Relaxed structures: Fm-3m LaMg3(100) on Amm2 KNbO3(100)

5 cells of LaMg3(100) on 8 of KNbO3(100), with [031] along [010]; the film is strained by −3.5% and −3.8% in the plane and +4.2% along its normal. The learned potential PET-MAD placed the film on the substrate, for up to three pairs of terminations. DFT then relaxed up to 6 Å on each side of the interface, with the rest of the substrate held and the rest of the film rigid, and the same atoms of each slab alone.

The interface (40 K, 20 La, 60 Mg, 40 Nb and 120 O atoms), relaxed in r2SCAN+rVV10:
280
Lattice="-8.0243 8.0501 0 -8.076 -8.0501 0 0 0 50.4" pbc="T T F"
K -8.002 -3.964 6.925
K -12.014 0.061 6.925
K -3.964 0.061 6.925
K -7.976 4.086 6.925
O -9.977 -1.927 7.022
O -13.989 2.098 7.022
O -5.939 2.098 7.022
O -9.951 6.123 7.022
Nb -6.093 -6.073 8.776
Nb -10.105 -2.047 8.776
Nb -2.055 -2.047 8.776
Nb -6.067 1.978 8.776
O -8.043 -5.935 8.897
O -9.97 -4.002 8.901
O -5.987 -3.878 8.916
O -7.905 -1.955 8.917
O -12.055 -1.91 8.897
O -4.005 -1.91 8.897
O -13.983 0.023 8.901
O -5.933 0.023 8.901
O -9.999 0.147 8.916
O -1.949 0.147 8.916
O -11.917 2.07 8.917
O -8.017 2.115 8.897
O -3.867 2.07 8.917
O -9.945 4.048 8.901
O -5.961 4.172 8.916
O -7.879 6.095 8.917
Nb -6.043 -2.014 9.189
Nb -10.055 2.011 9.189
Nb -2.005 2.011 9.189
Nb -6.017 6.036 9.189
O -10.015 -5.973 11.03
K -12.084 -4.024 10.983
K -8.054 -4.017 11.011
O -14.027 -1.949 11.03
O -5.977 -1.948 11.03
K -16.096 0.001 10.983
K -12.067 0.008 11.011
K -8.046 0.001 10.983
K -4.016 0.008 11.011
O -9.989 2.077 11.03
K -12.058 4.026 10.983
K -8.029 4.033 11.011
O -5.99 -5.972 11.088
O -10.002 -1.947 11.088
O -1.952 -1.947 11.088
O -5.964 2.078 11.088
Nb -6.124 -6.105 13.031
O -8.005 -5.991 13.031
O -10.029 -3.961 13.031
O -6.004 -3.961 13.031
Nb -10.136 -2.08 13.031
Nb -6.112 -2.08 13.031
Nb -2.086 -2.08 13.031
O -12.017 -1.966 13.031
O -7.992 -1.966 13.031
O -3.967 -1.966 13.031
O -14.041 0.064 13.031
O -10.016 0.064 13.031
O -5.991 0.064 13.031
O -1.966 0.064 13.031
Nb -10.124 1.945 13.031
Nb -6.098 1.945 13.031
Nb -2.074 1.945 13.031
O -12.004 2.059 13.031
O -7.979 2.059 13.031
O -3.954 2.059 13.031
O -10.003 4.09 13.031
O -5.978 4.09 13.031
Nb -6.086 5.97 13.031
O -7.966 6.084 13.031
O -10.02 -5.976 15.013
O -5.995 -5.976 15.013
K -8.076 -4.037 15.013
K -4.051 -4.037 15.013
O -14.033 -1.951 15.013
O -10.007 -1.951 15.013
O -5.982 -1.951 15.013
O -1.957 -1.951 15.013
K -12.088 -0.012 15.013
K -8.063 -0.012 15.013
K -4.038 -0.012 15.013
K -0.013 -0.013 15.013
O -9.995 2.074 15.013
O -5.97 2.074 15.013
K -8.05 4.013 15.013
K -4.025 4.013 15.013
Nb -6.124 -6.105 16.996
O -8.005 -5.991 16.996
O -10.029 -3.961 16.996
O -6.004 -3.961 16.996
Nb -10.136 -2.08 16.996
Nb -6.112 -2.08 16.996
Nb -2.086 -2.08 16.996
O -12.017 -1.966 16.996
O -7.992 -1.966 16.996
O -3.967 -1.966 16.996
O -14.041 0.064 16.996
O -10.016 0.064 16.996
O -5.991 0.064 16.996
O -1.966 0.064 16.996
Nb -10.124 1.945 16.996
Nb -6.098 1.945 16.996
Nb -2.074 1.945 16.996
O -12.004 2.059 16.996
O -7.979 2.059 16.996
O -3.954 2.059 16.996
O -10.003 4.09 16.996
O -5.978 4.09 16.996
Nb -6.086 5.97 16.996
O -7.966 6.084 16.996
O -10.02 -5.976 18.979
O -5.995 -5.976 18.979
K -8.076 -4.037 18.979
K -4.051 -4.037 18.979
O -14.033 -1.951 18.979
O -10.007 -1.951 18.979
O -5.982 -1.951 18.979
O -1.957 -1.951 18.979
K -12.088 -0.012 18.979
K -8.063 -0.012 18.979
K -4.038 -0.012 18.979
K -0.013 -0.013 18.979
O -9.995 2.074 18.979
O -5.97 2.074 18.979
K -8.05 4.013 18.979
K -4.025 4.013 18.979
Nb -6.124 -6.105 20.961
O -8.005 -5.991 20.961
O -10.029 -3.961 20.961
O -6.004 -3.961 20.961
Nb -10.136 -2.08 20.961
Nb -6.112 -2.08 20.961
Nb -2.086 -2.08 20.961
O -12.017 -1.966 20.961
O -7.992 -1.966 20.961
O -3.967 -1.966 20.961
O -14.041 0.064 20.961
O -10.016 0.064 20.961
O -5.991 0.064 20.961
O -1.966 0.064 20.961
Nb -10.124 1.945 20.961
Nb -6.098 1.945 20.961
Nb -2.074 1.945 20.961
O -12.004 2.059 20.961
O -7.979 2.059 20.961
O -3.954 2.059 20.961
O -10.003 4.09 20.961
O -5.978 4.09 20.961
Nb -6.086 5.97 20.961
O -7.966 6.084 20.961
K -8.086 -8.028 22.971
O -6.034 -5.994 22.995
K -12.089 -4.012 22.965
K -8.064 -4.015 22.987
K -4.027 -4.015 22.975
O -14.073 -1.95 23.024
O -10.043 -1.993 22.99
O -5.979 -1.967 23.019
O -1.985 -1.939 22.977
K -12.066 0.016 22.987
K -8.033 0.003 22.971
K -4.043 0.001 22.967
O -10.037 2.043 23.029
O -5.959 2.071 22.96
K -8.046 4.03 22.97
O -10.085 -6.025 23.1
Nb -10.087 -1.947 24.826
Nb -14.031 2.017 24.828
Nb -6.088 2.13 24.808
Nb -9.961 6 24.819
Nb -14.075 -1.93 25.015
O -10.015 -0.014 25.024
Nb -10.066 2.004 25.048
O -7.982 2.02 24.999
O -5.994 4.048 24.966
O -8.051 6.132 24.998
O -8.043 -5.998 25.092
Nb -9.997 -5.897 25.06
O -10.098 -3.961 25.096
O -6.011 -4.042 25.103
Nb -6.108 -2.112 25.069
O -12.042 -1.953 25.058
O -8.064 -2.002 25.054
O -3.903 -1.935 25.136
O -14.081 0.081 25.091
O -5.94 0.141 25.1
O -12.079 2.055 25.062
O -10.031 4.098 25.071
O -4.075 1.998 25.184
O -2.066 -0.036 25.281
La -4.069 0.028 26.631
K -12.217 -3.86 26.783
K -7.882 -0.089 26.775
K -8.015 -7.914 26.877
O -5.81 -1.753 26.876
K -4.02 -3.991 26.967
O -9.957 1.939 27.006
O -6.21 5.912 26.992
O -2.211 2.033 27.096
La -7.179 5.214 28.79
La -10.312 -5.033 29.049
La -9.637 1.159 28.995
Mg -7.396 -2.903 29.624
Mg -5.852 2.032 29.562
Mg -12.28 -1.084 29.835
La -13.839 2.052 30.108
Mg -0.779 0.309 30.18
Mg -10.808 3.84 30.207
Mg -9.789 -1.942 31.297
Mg -6.827 -0.281 31.331
Mg -3.616 0.717 31.32
Mg -4.866 4.362 31.35
Mg -4.986 -2.967 31.521
Mg -8.136 3.003 31.52
Mg -8.376 -5.092 31.728
Mg -14.684 -0.743 31.68
Mg -9.772 6.074 31.669
Mg -11.314 1.151 31.793
La -7.442 -2.751 33.622
La -12.222 -1.226 33.638
La -0.996 0.465 33.623
Mg -13.868 2.038 33.63
La -5.774 2.029 33.584
La -10.678 3.666 33.629
Mg -10.697 -4.391 33.661
Mg -9 0.451 33.703
Mg -4.207 -1.131 33.811
Mg -7.398 5.209 33.757
Mg -8.246 -5.2 35.597
Mg -5.021 -3.59 35.597
Mg -9.845 -1.98 35.597
Mg -14.67 -0.37 35.597
Mg -6.62 -0.37 35.597
Mg -11.445 1.24 35.597
Mg -3.395 1.24 35.597
Mg -8.22 2.85 35.597
Mg -4.995 4.46 35.597
Mg -9.82 6.07 35.597
La -10.658 -4.395 37.543
Mg -7.433 -2.785 37.543
Mg -12.258 -1.175 37.543
La -4.208 -1.175 37.543
La -9.033 0.435 37.543
Mg -0.982 0.435 37.543
La -13.858 2.045 37.543
Mg -5.807 2.045 37.543
Mg -10.632 3.655 37.543
La -7.407 5.265 37.543
Mg -8.239 -5.197 39.445
Mg -5.018 -3.59 39.44
Mg -9.843 -1.979 39.44
Mg -14.668 -0.369 39.44
Mg -6.613 -0.367 39.445
Mg -11.438 1.243 39.445
Mg -3.392 1.241 39.44
Mg -8.217 2.851 39.44
Mg -4.988 4.463 39.445
Mg -9.813 6.073 39.445
Mg -10.657 -4.397 41.367
La -7.433 -2.781 41.376
La -12.257 -1.171 41.376
Mg -4.207 -1.177 41.367
Mg -9.031 0.433 41.367
La -0.982 0.439 41.376
Mg -13.856 2.043 41.367
La -5.807 2.049 41.376
La -10.632 3.659 41.376
Mg -7.406 5.263 41.367
Mg -8.246 -5.2 43.437
Mg -5.021 -3.585 43.438
Mg -9.845 -1.975 43.438
Mg -14.67 -0.365 43.438
Mg -6.621 -0.37 43.437
Mg -11.445 1.24 43.437
Mg -3.395 1.245 43.438
Mg -8.22 2.855 43.438
Mg -4.995 4.46 43.437
Mg -9.82 6.07 43.437

The strained slab of Fm-3m LaMg3(100) alone (20 La and 60 Mg atoms), relaxed in r2SCAN+rVV10:
80
Lattice="-8.0243 8.0501 0 -8.076 -8.0501 0 0 0 26.88" pbc="T T F"
La -5.947 -5.92 6.558
La -10.774 -4.312 6.558
La -4.323 -1.09 6.557
La -9.147 0.522 6.554
La -7.523 5.347 6.557
Mg -7.549 -2.701 6.82
Mg -12.373 -1.091 6.82
Mg -1.098 0.519 6.82
Mg -5.923 2.129 6.822
Mg -10.749 3.74 6.822
Mg -8.361 -5.115 8.591
Mg -5.137 -3.505 8.59
Mg -9.961 -1.894 8.588
Mg -1.911 -1.895 8.592
Mg -14.786 -0.287 8.588
Mg -6.737 -0.286 8.592
Mg -11.56 1.323 8.592
Mg -3.51 1.323 8.589
Mg -8.336 2.934 8.59
Mg -5.111 4.546 8.593
Mg -5.948 -5.92 10.542
Mg -10.773 -4.31 10.542
La -7.549 -2.701 10.546
La -12.373 -1.091 10.546
Mg -4.323 -1.09 10.543
Mg -9.148 0.52 10.544
La -1.097 0.52 10.545
La -5.922 2.13 10.544
La -10.748 3.739 10.545
Mg -7.523 5.35 10.543
Mg -8.361 -5.116 12.462
Mg -5.136 -3.506 12.462
Mg -9.961 -1.896 12.462
Mg -1.911 -1.896 12.462
Mg -14.786 -0.286 12.462
Mg -6.736 -0.286 12.462
Mg -11.56 1.324 12.462
Mg -3.51 1.324 12.462
Mg -8.335 2.934 12.462
Mg -5.11 4.544 12.462
La -5.949 -5.921 14.408
La -10.774 -4.311 14.408
Mg -7.548 -2.701 14.408
Mg -12.373 -1.091 14.408
La -4.323 -1.091 14.408
La -9.148 0.519 14.408
Mg -1.098 0.519 14.408
Mg -5.923 2.129 14.408
Mg -10.748 3.739 14.408
La -7.522 5.349 14.408
Mg -8.354 -5.113 16.31
Mg -5.133 -3.505 16.305
Mg -9.958 -1.895 16.305
Mg -1.904 -1.893 16.31
Mg -14.783 -0.285 16.305
Mg -6.729 -0.283 16.31
Mg -11.553 1.327 16.31
Mg -3.508 1.325 16.305
Mg -8.333 2.935 16.305
Mg -5.103 4.547 16.31
Mg -5.947 -5.923 18.232
Mg -10.772 -4.313 18.232
La -7.548 -2.697 18.241
La -12.373 -1.087 18.241
Mg -4.322 -1.093 18.232
Mg -9.147 0.517 18.232
La -1.098 0.523 18.241
La -5.922 2.133 18.241
La -10.747 3.743 18.241
Mg -7.521 5.347 18.232
Mg -8.361 -5.116 20.302
Mg -5.136 -3.501 20.303
Mg -9.961 -1.891 20.303
Mg -1.911 -1.896 20.302
Mg -14.786 -0.281 20.303
Mg -6.736 -0.286 20.302
Mg -11.561 1.324 20.302
Mg -3.51 1.329 20.303
Mg -8.335 2.939 20.303
Mg -5.11 4.544 20.302

The interface (40 K, 20 La, 60 Mg, 40 Nb and 120 O atoms), relaxed in r2SCAN+rVV10:
280
Lattice="-8.0243 8.0501 0 -8.076 -8.0501 0 0 0 50.4" pbc="T T F"
K -8.002 -3.964 7.005
K -12.014 0.061 7.005
K -3.964 0.061 7.005
K -7.976 4.086 7.005
O -9.977 -1.927 7.102
O -13.989 2.098 7.102
O -5.939 2.098 7.102
O -9.951 6.123 7.102
Nb -6.093 -6.073 8.856
Nb -10.105 -2.047 8.856
Nb -2.055 -2.047 8.856
Nb -6.067 1.978 8.856
O -8.043 -5.935 8.977
O -9.97 -4.002 8.981
O -5.987 -3.878 8.996
O -7.905 -1.955 8.997
O -12.055 -1.91 8.977
O -4.005 -1.91 8.977
O -13.983 0.023 8.981
O -5.933 0.023 8.981
O -9.999 0.147 8.996
O -1.949 0.147 8.996
O -11.917 2.07 8.997
O -8.017 2.115 8.977
O -3.867 2.07 8.997
O -9.945 4.048 8.981
O -5.961 4.172 8.996
O -7.879 6.095 8.997
Nb -6.043 -2.014 9.268
Nb -10.055 2.011 9.268
Nb -2.005 2.011 9.268
Nb -6.017 6.036 9.268
O -10.015 -5.973 11.11
K -12.084 -4.024 11.063
K -8.054 -4.017 11.09
O -14.027 -1.949 11.11
O -5.977 -1.948 11.11
K -16.096 0.001 11.063
K -12.067 0.008 11.09
K -8.046 0.001 11.063
K -4.016 0.008 11.09
O -9.989 2.077 11.11
K -12.058 4.026 11.063
K -8.029 4.033 11.09
O -5.99 -5.972 11.167
O -10.002 -1.947 11.167
O -1.952 -1.947 11.167
O -5.964 2.078 11.167
Nb -6.124 -6.105 13.11
O -8.005 -5.991 13.11
O -10.029 -3.961 13.11
O -6.004 -3.961 13.11
Nb -10.136 -2.08 13.11
Nb -6.112 -2.08 13.11
Nb -2.086 -2.08 13.11
O -12.017 -1.966 13.11
O -7.992 -1.966 13.11
O -3.967 -1.966 13.11
O -14.041 0.064 13.11
O -10.016 0.064 13.11
O -5.991 0.064 13.11
O -1.966 0.064 13.11
Nb -10.124 1.945 13.11
Nb -6.098 1.945 13.11
Nb -2.074 1.945 13.11
O -12.004 2.059 13.11
O -7.979 2.059 13.11
O -3.954 2.059 13.11
O -10.003 4.09 13.11
O -5.978 4.09 13.11
Nb -6.086 5.97 13.11
O -7.966 6.084 13.11
O -10.02 -5.976 15.093
O -5.995 -5.976 15.093
K -8.076 -4.037 15.093
K -4.051 -4.037 15.093
O -14.033 -1.951 15.093
O -10.007 -1.951 15.093
O -5.982 -1.951 15.093
O -1.957 -1.951 15.093
K -12.088 -0.012 15.093
K -8.063 -0.012 15.093
K -4.038 -0.012 15.093
K -0.013 -0.013 15.093
O -9.995 2.074 15.093
O -5.97 2.074 15.093
K -8.05 4.013 15.093
K -4.025 4.013 15.093
Nb -6.124 -6.105 17.076
O -8.005 -5.991 17.076
O -10.029 -3.961 17.076
O -6.004 -3.961 17.076
Nb -10.136 -2.08 17.076
Nb -6.112 -2.08 17.076
Nb -2.086 -2.08 17.076
O -12.017 -1.966 17.076
O -7.992 -1.966 17.076
O -3.967 -1.966 17.076
O -14.041 0.064 17.076
O -10.016 0.064 17.076
O -5.991 0.064 17.076
O -1.966 0.064 17.076
Nb -10.124 1.945 17.076
Nb -6.098 1.945 17.076
Nb -2.074 1.945 17.076
O -12.004 2.059 17.076
O -7.979 2.059 17.076
O -3.954 2.059 17.076
O -10.003 4.09 17.076
O -5.978 4.09 17.076
Nb -6.086 5.97 17.076
O -7.966 6.084 17.076
O -10.02 -5.976 19.058
O -5.995 -5.976 19.058
K -8.076 -4.037 19.058
K -4.051 -4.037 19.058
O -14.033 -1.951 19.058
O -10.007 -1.951 19.058
O -5.982 -1.951 19.058
O -1.957 -1.951 19.058
K -12.088 -0.012 19.058
K -8.063 -0.012 19.058
K -4.038 -0.012 19.058
K -0.013 -0.013 19.058
O -9.995 2.074 19.058
O -5.97 2.074 19.058
K -8.05 4.013 19.058
K -4.025 4.013 19.058
Nb -6.124 -6.105 21.041
O -8.005 -5.991 21.041
O -10.029 -3.961 21.041
O -6.004 -3.961 21.041
Nb -10.136 -2.08 21.041
Nb -6.112 -2.08 21.041
Nb -2.086 -2.08 21.041
O -12.017 -1.966 21.041
O -7.992 -1.966 21.041
O -3.967 -1.966 21.041
O -14.041 0.064 21.041
O -10.016 0.064 21.041
O -5.991 0.064 21.041
O -1.966 0.064 21.041
Nb -10.124 1.945 21.041
Nb -6.098 1.945 21.041
Nb -2.074 1.945 21.041
O -12.004 2.059 21.041
O -7.979 2.059 21.041
O -3.954 2.059 21.041
O -10.003 4.09 21.041
O -5.978 4.09 21.041
Nb -6.086 5.97 21.041
O -7.966 6.084 21.041
K -4.04 -4.028 23.037
O -10.025 -1.945 23.045
O -1.963 -1.939 23.042
K -8.053 -0.004 23.037
K -0.001 -0.002 23.042
O -14.016 2.056 23.044
O -5.959 2.066 23.044
K -4.015 4.023 23.042
O -10.032 -5.985 23.078
K -8.073 -4.035 23.075
O -14.042 -1.965 23.072
O -5.992 -1.962 23.062
K -12.085 -0.013 23.075
K -4.038 -0.011 23.073
O -10.005 2.069 23.067
K -8.047 4.014 23.073
Nb -10.096 -2.033 24.889
Nb -2.045 -2.027 24.883
Nb -14.095 1.984 24.885
Nb -6.052 1.985 24.888
O -7.932 -5.988 25.112
O -5.959 -3.998 25.108
O -10.03 -3.893 25.094
O -11.961 -1.957 25.137
O -3.91 -1.954 25.108
O -8.028 -1.927 25.103
O -9.98 0.042 25.123
O -14.025 0.12 25.139
O -5.979 0.12 25.113
O -12.032 2.105 25.127
O -7.913 2.066 25.097
O -3.981 2.104 25.15
O -5.927 4.05 25.108
O -9.995 4.163 25.102
O -7.999 6.131 25.115
Nb -6.099 -2.075 25.166
O -1.927 0.043 25.153
Nb -10.107 1.965 25.167
Nb -2.063 1.974 25.17
Nb -6.069 5.969 25.17
K -3.991 -3.974 26.942
K -16.057 0.037 26.917
K -8.007 0.035 26.889
O -9.957 -5.86 27.022
K -12.053 -3.98 27.027
O -14.05 -2.012 27.039
O -5.98 -1.963 27.026
O -9.948 2.132 27.022
Mg -9.843 -5.744 28.944
Mg -9.842 2.421 28.939
Mg -5.897 -2.086 28.961
Mg -13.993 -1.961 28.963
Mg -2.751 -1.248 29.601
Mg -10.915 -1.058 29.59
Mg -4.847 1.287 29.569
Mg -12.988 1.507 29.616
Mg -7.874 0.157 30.01
Mg -15.921 0.176 30.163
La -11.886 4.174 31.414
Mg -11.907 -3.873 31.483
La -8.626 -2.503 31.495
La -7.105 2.813 31.469
Mg -7.054 -5.529 31.833
Mg -5.458 -0.696 31.807
Mg -10.291 0.993 31.786
Mg -8.681 5.84 31.815
La -13.413 -0.721 31.883
La -2.339 1.024 31.872
Mg -7.873 0.159 33.473
Mg -6.232 -3.097 33.628
Mg -3.08 -1.558 33.623
Mg -10.924 -1.528 33.608
Mg -4.822 1.832 33.608
Mg -12.659 1.859 33.628
Mg -9.505 3.397 33.617
Mg -9.486 -4.624 33.709
Mg -15.928 0.152 33.661
Mg -6.263 4.919 33.705
La -7.085 -5.484 35.565
La -11.91 -3.874 35.565
Mg -8.685 -2.264 35.565
Mg -13.51 -0.654 35.565
La -5.46 -0.654 35.565
La -10.285 0.956 35.565
Mg -2.235 0.956 35.565
Mg -7.059 2.566 35.565
Mg -11.884 4.176 35.565
La -8.659 5.786 35.565
Mg -9.498 -4.679 37.511
Mg -6.272 -3.07 37.511
Mg -11.097 -1.459 37.511
Mg -3.047 -1.46 37.511
Mg -15.922 0.151 37.511
Mg -7.872 0.151 37.511
Mg -12.697 1.761 37.511
Mg -4.647 1.761 37.511
Mg -9.472 3.371 37.511
Mg -6.247 4.981 37.511
Mg -7.083 -5.488 39.442
Mg -11.908 -3.878 39.442
La -8.688 -2.262 39.393
La -13.513 -0.652 39.393
Mg -5.457 -0.658 39.442
Mg -10.282 0.952 39.442
La -2.238 0.958 39.393
La -7.063 2.568 39.393
La -11.888 4.178 39.393
Mg -8.657 5.782 39.442
Mg -9.492 -4.68 41.356
Mg -6.274 -3.07 41.36
Mg -11.099 -1.46 41.36
Mg -3.042 -1.46 41.356
Mg -15.924 0.15 41.36
Mg -7.866 0.15 41.356
Mg -12.691 1.76 41.356
Mg -4.648 1.76 41.36
Mg -9.473 3.37 41.36
Mg -6.241 4.98 41.356
Mg -8.688 -2.262 43.113
Mg -13.513 -0.652 43.113
Mg -2.238 0.958 43.113
Mg -7.063 2.568 43.113
Mg -11.888 4.178 43.113
La -7.086 -5.486 43.393
La -11.91 -3.876 43.393
La -5.46 -0.656 43.393
La -10.285 0.954 43.393
La -8.659 5.784 43.393

The strained slab of Fm-3m LaMg3(100) alone (20 La and 60 Mg atoms), relaxed in r2SCAN+rVV10:
80
Lattice="-8.0243 8.0501 0 -8.076 -8.0501 0 0 0 26.88" pbc="T T F"
Mg -9.495 -4.678 6.524
Mg -6.274 -3.067 6.521
Mg -11.095 -1.458 6.521
Mg -3.045 -1.46 6.52
Mg -7.872 0.15 6.525
Mg -15.921 0.152 6.518
Mg -12.694 1.76 6.52
Mg -4.646 1.764 6.521
Mg -9.468 3.37 6.52
Mg -6.243 4.978 6.523
Mg -7.082 -5.484 8.617
Mg -11.906 -3.874 8.619
La -8.683 -2.264 8.648
La -13.508 -0.653 8.645
Mg -5.456 -0.654 8.617
Mg -10.282 0.956 8.618
La -2.232 0.955 8.645
La -7.057 2.566 8.647
La -11.881 4.176 8.644
Mg -8.656 5.786 8.617
Mg -9.495 -4.681 10.573
Mg -6.269 -3.069 10.575
Mg -11.097 -1.459 10.577
Mg -3.044 -1.46 10.572
Mg -15.92 0.151 10.576
Mg -7.868 0.151 10.573
Mg -12.694 1.761 10.572
Mg -4.644 1.761 10.576
Mg -9.471 3.371 10.576
Mg -6.243 4.982 10.572
La -7.083 -5.484 12.476
La -11.907 -3.874 12.476
Mg -8.682 -2.264 12.476
Mg -13.507 -0.654 12.476
La -5.457 -0.654 12.476
La -10.282 0.956 12.476
Mg -2.232 0.956 12.476
Mg -7.057 2.566 12.476
Mg -11.882 4.176 12.476
La -8.656 5.786 12.476
Mg -9.495 -4.679 14.422
Mg -6.27 -3.07 14.422
Mg -11.095 -1.459 14.422
Mg -3.045 -1.459 14.422
Mg -15.92 0.151 14.422
Mg -7.87 0.151 14.422
Mg -12.694 1.761 14.422
Mg -4.644 1.761 14.422
Mg -9.469 3.371 14.422
Mg -6.244 4.981 14.422
La -8.686 -2.262 16.304
La -13.511 -0.652 16.304
La -2.235 0.958 16.304
La -7.06 2.568 16.304
La -11.885 4.178 16.304
Mg -7.08 -5.488 16.353
Mg -11.905 -3.878 16.353
Mg -5.455 -0.658 16.353
Mg -10.28 0.952 16.353
Mg -8.654 5.782 16.353
Mg -9.489 -4.68 18.267
Mg -6.271 -3.07 18.271
Mg -11.096 -1.46 18.271
Mg -3.039 -1.46 18.267
Mg -15.921 0.15 18.271
Mg -7.864 0.15 18.267
Mg -12.689 1.76 18.267
Mg -4.646 1.76 18.271
Mg -9.471 3.37 18.271
Mg -6.238 4.98 18.267
Mg -8.686 -2.262 20.024
Mg -13.511 -0.652 20.024
Mg -2.235 0.958 20.024
Mg -7.06 2.568 20.024
Mg -11.885 4.178 20.024
La -7.083 -5.486 20.303
La -11.908 -3.876 20.303
La -5.457 -0.656 20.303
La -10.282 0.954 20.303
La -8.657 5.784 20.303
